Relaxed crystal structures

Y7Ge (Fm-3m), relaxed in r2SCAN:
{"group": "Fm-3m", "cell": {"a": 9.859}, "sites": [["Y", "4a", 0, 0, 0], ["Y", "24d", 0, 0.25, 0.25], ["Ge", "4b", 0.5, 0.5, 0.5]]}

Y7Ge (Pnma), relaxed in r2SCAN:
{"group": "Pnma", "cell": {"a": 7.323, "b": 21.665, "c": 6.385}, "sites": [["Y", "4c", 0.755, 0.25, 0.8544], ["Y", "8d", 0.9036, 0.1675, 0.3459], ["Y", "8d", 0.0446, 0.1098, 0.8428], ["Y", "8d", 0.1783, 0.0308, 0.3394], ["Ge", "4c", 0.6001, 0.25, 0.4326]]}

Y7Ge (P63/mmc), relaxed in r2SCAN:
{"group": "P6_3/mmc", "cell": {"a": 3.737, "c": 42.442}, "sites": [["Ge", "2a", 0, 0, 0], ["Y", "4f", "1/3", "2/3", 0.044], ["Y", "4e", 0, 0, 0.1152], ["Y", "4f", "1/3", "2/3", 0.1822], ["Y", "2b", 0, 0, 0.25]]}

Y7Ge (Cmcm), relaxed in r2SCAN:
{"group": "Cmcm", "cell": {"a": 3.944, "b": 12.546, "c": 20.146}, "sites": [["Y", "4c", 0, 0.9679, 0.25], ["Ge", "4c", 0, 0.6485, 0.25], ["Y", "8f", 0, 0.2548, 0.1603], ["Y", "8f", 0, 0.5354, 0.1131], ["Y", "8f", 0, 0.8611, 0.0195]]}

Y8Ge (P-62m), relaxed in r2SCAN:
{"group": "P-62m", "cell": {"a": 9.141, "c": 3.87}, "sites": [["Ge", "1a", 0, 0, 0], ["Y", "3g", 0.2433, 0, 0.5], ["Y", "3f", 0.6079, 0, 0], ["Y", "2d", "1/3", "2/3", 0.5]]}

Y7Ge (C2/m), relaxed in r2SCAN:
{"group": "C2/m", "cell": {"a": 22.005, "b": 3.849, "c": 14.494, "beta": 125.09}, "sites": [["Y", "4i", 0.4533, 0, 0.2879], ["Y", "4i", 0.2341, 0, 0.2806], ["Ge", "4i", 0.0494, 0, 0.2807], ["Y", "4i", 0.7788, 0, 0.123], ["Y", "4i", 0.565, 0, 0.1406], ["Y", "4i", 0.9057, 0, 0.4572], ["Y", "4i", 0.6689, 0, 0.4214], ["Y", "4i", 0.8976, 0, 0.0326]]}

Y7Ge (C2/m), relaxed in r2SCAN:
{"group": "C2/m", "cell": {"a": 12.625, "b": 3.922, "c": 20.845, "beta": 104.88}, "sites": [["Y", "4i", 0.0219, 0, 0.3875], ["Ge", "4i", 0.6985, 0, 0.3869], ["Y", "4i", 0.2674, 0, 0.2954], ["Y", "4i", 0.5258, 0, 0.2503], ["Y", "4i", 0.8119, 0, 0.1534], ["Y", "4i", 0.0712, 0, 0.1175], ["Y", "4i", 0.3654, 0, 0.0147], ["Y", "4i", 0.3455, 0, 0.4716]]}

Y7Ge (C2/m), relaxed in r2SCAN:
{"group": "C2/m", "cell": {"a": 12.684, "b": 3.901, "c": 40.365, "beta": 87.56}, "sites": [["Y", "4i", 0.3613, 0, 0.0073], ["Y", "4i", 0.7439, 0, 0.0758], ["Y", "4i", 0.1203, 0, 0.1432], ["Y", "4i", 0.0185, 0, 0.0605], ["Y", "4i", 0.3996, 0, 0.1288], ["Y", "4i", 0.7759, 0, 0.1956], ["Y", "4i", 0.4986, 0, 0.2121], ["Y", "4i", 0.1629, 0, 0.261], ["Y", "4i", 0.8828, 0, 0.2834], ["Y", "4i", 0.5923, 0, 0.3296], ["Ge", "4i", 0.2689, 0, 0.3289], ["Y", "4i", 0.8736, 0, 0.3718], ["Y", "4i", 0.1543, 0, 0.3999], ["Y", "4i", 0.4342, 0, 0.4427], ["Ge", "4i", 0.7597, 0, 0.4428], ["Y", "4i", 0.1429, 0, 0.4863]]}

Y7Ge (P21/c), relaxed in r2SCAN:
{"group": "P2_1/a", "cell": {"a": 7.285, "b": 6.378, "c": 21.755, "beta": 92.14}, "sites": [["Y", "4e", 0.1827, 0.3353, 0.0337], ["Y", "4e", 0.0533, 0.8364, 0.1061], ["Y", "4e", 0.9191, 0.3374, 0.172], ["Y", "4e", 0.7939, 0.841, 0.248], ["Y", "4e", 0.6589, 0.3436, 0.3088], ["Y", "4e", 0.5198, 0.8532, 0.3875], ["Ge", "4e", 0.3672, 0.4282, 0.3928], ["Y", "4e", 0.6848, 0.3539, 0.4761]]}

Y7Ge (P21/c), relaxed in r2SCAN:
{"group": "P2_1/a", "cell": {"a": 7.286, "b": 6.368, "c": 43.455, "beta": 92.12}, "sites": [["Y", "4e", 0.1842, 0.3352, 0.0174], ["Y", "4e", 0.052, 0.8352, 0.0525], ["Y", "4e", 0.9203, 0.3353, 0.0872], ["Y", "4e", 0.7885, 0.8353, 0.1224], ["Y", "4e", 0.6554, 0.3351, 0.1567], ["Y", "4e", 0.5257, 0.8362, 0.1928], ["Y", "4e", 0.3916, 0.3374, 0.2259], ["Y", "4e", 0.2673, 0.8411, 0.2641], ["Y", "4e", 0.1317, 0.3434, 0.2943], ["Y", "4e", 0.9917, 0.8536, 0.3339], ["Ge", "4e", 0.8388, 0.4288, 0.3362], ["Y", "4e", 0.1535, 0.3516, 0.3781], ["Y", "4e", 0.7911, 0.6501, 0.4023], ["Y", "4e", 0.9562, 0.1427, 0.4448], ["Ge", "4e", 0.1068, 0.5748, 0.4452], ["Y", "4e", 0.8132, 0.6487, 0.4875]]}

Y7Ge (P21/c), no spin, relaxed in r2SCAN:
{"group": "P2_1/a", "cell": {"a": 7.275, "b": 6.405, "c": 43.203, "beta": 93.43}, "sites": [["Y", "4e", 0.1823, 0.3371, 0.0174], ["Y", "4e", 0.0472, 0.837, 0.0523], ["Y", "4e", 0.9119, 0.3366, 0.0869], ["Y", "4e", 0.7768, 0.8373, 0.1221], ["Y", "4e", 0.6421, 0.338, 0.156], ["Y", "4e", 0.5065, 0.84, 0.1919], ["Y", "4e", 0.3731, 0.3418, 0.2245], ["Y", "4e", 0.2385, 0.8416, 0.2621], ["Y", "4e", 0.1051, 0.3423, 0.2929], ["Y", "4e", 0.9697, 0.8556, 0.3324], ["Ge", "4e", 0.8179, 0.43, 0.3356], ["Y", "4e", 0.1393, 0.3471, 0.3776], ["Y", "4e", 0.7847, 0.6535, 0.4015], ["Y", "4e", 0.9543, 0.1392, 0.4451], ["Ge", "4e", 0.1044, 0.5714, 0.4443], ["Y", "4e", 0.817, 0.6544, 0.4874]]}
